Relaxed surfaces of Ga4Sb3As (P-43m)

Miller indices refer to the conventional cell with roughly a = 6.1 Å. A slab's termination, or an adsorbate's site, needn't be the most stable one. Unless it was free, the lattice is the bulk crystal's, which may come from another functional.

A (100) slab with Ga2Sb6 beyond the crystal's formula (As4Ga18Sb18), relaxed in r2SCAN+rVV10:
40
Lattice="5.9928 0 0 0 11.9857 0 0 0 32.2585" pbc="T T F"
Sb 2.222 10.244 8.606
Ga 3.789 8.216 9.438
Sb 2.874 5.796 9.848
Sb 5.446 2.307 9.89
Sb 0.186 9.059 10.275
Sb 3.289 0.251 10.453
Ga 4.512 4.371 11.442
Ga 1.484 7.157 11.639
Ga 1.194 1.425 11.718
Ga 4.704 10.569 11.896
As 5.945 5.795 13.041
Sb 2.916 2.972 13.065
Sb 3.006 8.866 13.064
As 0.081 11.921 13.358
Ga 4.558 7.29 14.5
Ga 4.5 1.425 14.579
Ga 1.421 4.493 14.571
Ga 1.508 10.377 14.654
Sb 0 2.952 16.129
Sb 2.996 5.921 16.129
Sb 0 8.794 16.129
Sb 2.996 11.916 16.129
Ga 4.485 10.377 17.604
Ga 1.493 1.425 17.679
Ga 4.572 4.493 17.688
Ga 1.435 7.29 17.759
As 5.911 11.921 18.9
Sb 3.077 2.972 19.194
As 0.048 5.795 19.218
Sb 2.987 8.866 19.195
Ga 1.289 10.569 20.363
Ga 4.799 1.425 20.541
Ga 4.509 7.157 20.62
Ga 1.481 4.371 20.816
Sb 2.704 0.251 21.805
Sb 5.807 9.059 21.983
Sb 0.546 2.307 22.368
Sb 3.118 5.796 22.411
Ga 2.203 8.216 22.821
Sb 3.771 10.244 23.653

A (100) slab with Ga2Sb4 beyond the crystal's formula (As4Ga18Sb16), relaxed in r2SCAN+rVV10:
38
Lattice="8.4751 0 0 0 8.4751 0 0 0 29.3698" pbc="T T F"
Ga 2.194 0.003 8.397
Sb 6.358 1.458 8.513
Sb 6.362 7.027 8.524
Sb 2.09 2.484 8.6
Sb 2.073 5.999 8.611
Ga 8.378 1.916 10.208
Ga 4.293 2.144 10.169
Ga 4.285 6.337 10.161
Ga 8.37 6.568 10.232
As 4.307 4.248 11.586
Sb 8.409 4.232 11.57
Sb 4.196 0.001 11.729
As 0.051 0.018 11.822
Ga 2.202 4.233 12.981
Ga 6.264 4.232 13.117
Ga 6.414 8.474 13.134
Ga 2.069 8.474 13.233
Sb 6.29 2.128 14.692
Sb 2.186 2.186 14.685
Sb 2.128 6.29 14.678
Sb 6.347 6.347 14.685
Ga 8.474 2.069 16.136
Ga 8.474 6.414 16.236
Ga 4.232 6.264 16.253
Ga 4.233 2.202 16.389
As 0.018 0.051 17.548
Sb 0.001 4.196 17.641
As 4.248 4.307 17.784
Sb 4.232 8.409 17.799
Ga 6.568 8.37 19.138
Ga 2.144 4.293 19.2
Ga 6.337 4.285 19.209
Ga 1.916 8.378 19.162
Sb 2.484 2.09 20.77
Sb 5.999 2.073 20.759
Sb 7.027 6.362 20.846
Sb 1.458 6.358 20.857
Ga 0.003 2.194 20.973

A (100) slab with Ga2Sb4 beyond the crystal's formula (As4Ga18Sb16), relaxed in r2SCAN+rVV10:
38
Lattice="8.4751 0 0 0 8.4751 0 0 0 29.3698" pbc="T T F"
Ga 2.205 0.014 8.436
Sb 6.341 1.467 8.602
Sb 2.086 2.504 8.61
Sb 2.058 5.997 8.621
Sb 6.333 7.038 8.635
Ga 8.412 1.928 10.212
Ga 4.265 2.171 10.187
Ga 4.235 6.324 10.184
Ga 8.401 6.562 10.247
Sb 8.396 4.233 11.582
As 4.291 4.257 11.612
Sb 4.187 0.013 11.737
As 0.062 0.022 11.822
Ga 2.184 4.245 12.994
Ga 6.259 4.24 13.123
Ga 6.42 8.47 13.123
Ga 2.058 8.473 13.251
Sb 6.295 2.123 14.68
Sb 2.191 2.191 14.685
Sb 2.123 6.295 14.69
Sb 6.355 6.355 14.685
Ga 8.473 2.058 16.119
Ga 4.24 6.259 16.246
Ga 8.47 6.42 16.247
Ga 4.245 2.184 16.376
As 0.022 0.062 17.548
Sb 0.013 4.187 17.633
As 4.257 4.291 17.758
Sb 4.233 8.396 17.788
Ga 6.562 8.401 19.123
Ga 6.324 4.235 19.186
Ga 2.171 4.265 19.183
Ga 1.928 8.412 19.158
Sb 5.997 2.058 20.748
Sb 7.038 6.333 20.735
Sb 2.504 2.086 20.76
Sb 1.467 6.341 20.768
Ga 0.014 2.205 20.934

A (100) slab with Ga2Sb2 beyond the crystal's formula (As2Ga10Sb8), relaxed in r2SCAN+rVV10:
20
Lattice="5.9928 0 0 0 5.9928 0 0 0 29.3698" pbc="T T F"
Ga 4.426 4.415 8.476
Sb 2.759 0.274 8.566
Sb 0.288 2.752 8.566
Ga 4.593 1.42 10.215
Ga 1.429 4.583 10.223
Sb 3.019 3.005 11.661
As 5.986 5.981 11.717
Ga 1.46 1.449 13.114
Ga 4.551 4.539 13.149
Sb 2.994 0 14.685
Sb 0.024 2.996 14.685
Ga 4.551 1.454 16.22
Ga 1.46 4.544 16.256
As 5.986 0.011 17.653
Sb 3.019 2.988 17.709
Ga 1.429 1.41 19.147
Ga 4.593 4.573 19.155
Sb 0.288 3.241 20.804
Sb 2.759 5.719 20.804
Ga 4.426 1.578 20.894

A (100) slab with AsGa2Sb beyond the crystal's formula (As3Ga10Sb7), relaxed in r2SCAN+rVV10:
20
Lattice="5.9928 0 0 0 5.9928 0 0 0 29.1543" pbc="T T F"
Sb 3.189 2.813 8.287
Ga 1.416 4.587 8.352
As 5.793 0.208 8.622
Ga 1.506 1.504 10.008
Ga 4.497 4.495 10.01
Sb 3.003 0.002 11.586
Sb 0.006 2.998 11.586
Ga 4.57 1.431 13.133
Ga 1.439 4.561 13.133
As 0.008 0 14.577
Sb 3.005 2.996 14.577
Ga 1.439 1.432 16.021
Ga 4.57 4.562 16.021
Sb 0.006 2.995 17.568
Sb 3.003 5.991 17.568
Ga 4.497 1.498 19.145
Ga 1.506 4.489 19.146
As 5.793 5.785 20.532
Ga 1.416 1.406 20.802
Sb 3.189 3.18 20.867

A (100) slab with AsGa6Sb beyond the crystal's formula (As4Ga18Sb10), relaxed in r2SCAN+rVV10:
32
Lattice="5.9928 0 0 0 11.9857 0 0 0 29.3698" pbc="T T F"
Sb 2.787 11.397 8.586
Ga 1.006 9.496 9.365
Ga 1.753 7.266 10.149
Ga 4.767 10.411 10.201
Ga 1.79 0.933 10.434
Ga 3.733 5.636 10.641
Sb 2.979 3.116 11.423
As 5.906 0.088 11.746
As 5.976 6.178 11.679
Sb 3.058 9.093 11.778
Ga 1.381 4.565 13.025
Ga 4.509 1.655 13.082
Ga 1.453 10.692 13.163
Ga 4.549 7.516 13.252
Sb 2.996 0.202 14.685
Sb 0 3.104 14.685
Sb 2.996 5.945 14.685
Sb 0 9.127 14.685
Ga 1.444 7.516 16.118
Ga 4.54 10.692 16.207
Ga 1.484 1.655 16.288
Ga 4.612 4.565 16.345
As 0.086 0.088 17.624
Sb 2.935 9.093 17.591
As 0.017 6.178 17.69
Sb 3.014 3.116 17.947
Ga 2.26 5.636 18.729
Ga 4.203 0.933 18.935
Ga 4.24 7.266 19.221
Ga 1.226 10.411 19.169
Ga 4.986 9.496 20.005
Sb 3.206 11.397 20.784

A (100) slab with H added as an adsorbate (As4Ga16HSb12), relaxed in RPBE with the first 22 atoms held:
33
Lattice="6.1681 0 0 0 12.3362 0 0 0 26.6162" pbc="T T F"
Sb 0.472 9.696 5.823
Sb 2.57 11.782 5.811
Ga 4.841 4.862 6.908
Ga 4.677 10.832 7.407
Ga 1.72 0.965 7.81
Ga 1.172 8.127 7.872
Sb 3.091 3.118 8.711
As 6.155 6.205 8.971
Sb 3.262 9.216 9.076
As 5.998 12.299 9.077
Ga 4.545 1.57 10.434
Ga 1.542 4.678 10.36
Ga 1.47 10.808 10.46
Ga 4.783 7.605 10.604
Sb 6.135 3.118 11.956
Sb 3.06 12.303 12.044
Sb 3.108 6.135 12.072
Sb 0.033 9.286 12.16
Ga 1.386 1.437 13.512
Ga 4.698 4.64 13.656
Ga 1.624 7.738 13.682
Ga 4.626 10.846 13.756
As 6.153 0.091 15.14
Sb 2.902 3.03 15.06
As 0.174 6.11 15.058
Sb 3.134 9.275 15.408
Ga 4.897 1.896 16.39
Ga 4.477 7.073 16.414
Ga 1.804 11.38 16.581
Ga 1.469 4.622 16.738
H 1.536 11.357 18.151
Sb 5.675 3.508 18.378
Sb 3.563 5.562 18.393

A (100) slab with H added as an adsorbate (As4Ga16HSb12, net moment 1 μB), relaxed in RPBE with the first 22 atoms held:
33
Lattice="6.1681 0 0 0 12.3362 0 0 0 26.6162" pbc="T T F"
Sb 0.472 9.696 5.823
Sb 2.57 11.782 5.811
Ga 4.841 4.862 6.908
Ga 4.677 10.832 7.407
Ga 1.72 0.965 7.81
Ga 1.172 8.127 7.872
Sb 3.091 3.118 8.711
As 6.155 6.205 8.971
Sb 3.262 9.216 9.076
As 5.998 12.299 9.077
Ga 4.545 1.57 10.434
Ga 1.542 4.678 10.36
Ga 1.47 10.808 10.46
Ga 4.783 7.605 10.604
Sb 6.135 3.118 11.956
Sb 3.06 12.303 12.044
Sb 3.108 6.135 12.072
Sb 0.033 9.286 12.16
Ga 1.386 1.437 13.512
Ga 4.698 4.64 13.656
Ga 1.624 7.738 13.682
Ga 4.626 10.846 13.756
Sb 2.909 3.045 15.041
As 6.16 0.073 15.138
As 0.164 6.126 15.056
Sb 3.119 9.278 15.393
Ga 4.905 1.9 16.359
Ga 4.455 7.095 16.384
Ga 1.466 4.629 16.729
Ga 1.737 11.318 16.683
H 1.16 10.965 18.129
Sb 5.677 3.507 18.357
Sb 3.567 5.577 18.366

A (100) slab with H added as an adsorbate (As4Ga16HSb12, net moment 1 μB), relaxed in RPBE with the first 22 atoms held:
33
Lattice="6.1681 0 0 0 12.3362 0 0 0 26.6162" pbc="T T F"
Sb 0.472 9.696 5.823
Sb 2.57 11.782 5.811
Ga 4.841 4.862 6.908
Ga 4.677 10.832 7.407
Ga 1.72 0.965 7.81
Ga 1.172 8.127 7.872
Sb 3.091 3.118 8.711
As 6.155 6.205 8.971
Sb 3.262 9.216 9.076
As 5.998 12.299 9.077
Ga 4.545 1.57 10.434
Ga 1.542 4.678 10.36
Ga 1.47 10.808 10.46
Ga 4.783 7.605 10.604
Sb 6.135 3.118 11.956
Sb 3.06 12.303 12.044
Sb 3.108 6.135 12.072
Sb 0.033 9.286 12.16
Ga 1.386 1.437 13.512
Ga 4.698 4.64 13.656
Ga 1.624 7.738 13.682
Ga 4.626 10.846 13.756
As 0.17 6.133 15.047
As 6.139 0.038 15.149
Sb 2.918 3.044 15.05
Sb 3.099 9.252 15.386
Ga 4.979 1.962 16.331
Ga 4.508 7.149 16.4
Ga 1.503 4.665 16.722
Ga 1.117 10.676 16.725
H 1.614 11.336 18.093
Sb 5.725 3.543 18.353
Sb 3.608 5.61 18.363

A (100) slab with H added as an adsorbate (As4Ga16HSb12, net moment 1 μB), relaxed in RPBE with the first 22 atoms held:
33
Lattice="6.1681 0 0 0 12.3362 0 0 0 26.6162" pbc="T T F"
Sb 0.472 9.696 5.823
Sb 2.57 11.782 5.811
Ga 4.841 4.862 6.908
Ga 4.677 10.832 7.407
Ga 1.72 0.965 7.81
Ga 1.172 8.127 7.872
Sb 3.091 3.118 8.711
As 6.155 6.205 8.971
Sb 3.262 9.216 9.076
As 5.998 12.299 9.077
Ga 4.545 1.57 10.434
Ga 1.542 4.678 10.36
Ga 1.47 10.808 10.46
Ga 4.783 7.605 10.604
Sb 6.135 3.118 11.956
Sb 3.06 12.303 12.044
Sb 3.108 6.135 12.072
Sb 0.033 9.286 12.16
Ga 1.386 1.437 13.512
Ga 4.698 4.64 13.656
Ga 1.624 7.738 13.682
Ga 4.626 10.846 13.756
Sb 2.949 3.035 15.013
As 0.144 6.139 15.042
As 0.038 0.023 15.144
Sb 3.07 9.299 15.42
Ga 4.44 7.161 16.319
Ga 4.319 1.188 16.476
Ga 1.51 4.656 16.632
Ga 2.108 11.719 16.84
Sb 5.444 3.471 17.857
Sb 3.516 5.63 18.316
H 5.893 3.275 19.519

A (100) slab with H added as an adsorbate (As4Ga16HSb12, net moment 0.2 μB), relaxed in RPBE with the first 22 atoms held:
33
Lattice="6.1681 0 0 0 12.3362 0 0 0 26.6162" pbc="T T F"
Sb 0.472 9.696 5.823
Sb 2.57 11.782 5.811
Ga 4.841 4.862 6.908
Ga 4.677 10.832 7.407
Ga 1.72 0.965 7.81
Ga 1.172 8.127 7.872
Sb 3.091 3.118 8.711
As 6.155 6.205 8.971
Sb 3.262 9.216 9.076
As 5.998 12.299 9.077
Ga 4.545 1.57 10.434
Ga 1.542 4.678 10.36
Ga 1.47 10.808 10.46
Ga 4.783 7.605 10.604
Sb 6.135 3.118 11.956
Sb 3.06 12.303 12.044
Sb 3.108 6.135 12.072
Sb 0.033 9.286 12.16
Ga 1.386 1.437 13.512
Ga 4.698 4.64 13.656
Ga 1.624 7.738 13.682
Ga 4.626 10.846 13.756
Sb 2.949 3.054 14.988
As 0.243 6.03 15.071
As 0.059 0.007 15.191
Sb 3.36 8.98 15.346
Ga 4.731 1.6 16.425
Ga 4.593 6.842 16.515
H 2.346 9.732 16.52
Ga 1.514 4.502 16.766
Ga 1.93 0.953 17.088
Sb 5.783 3.224 18.323
Sb 3.644 5.351 18.451
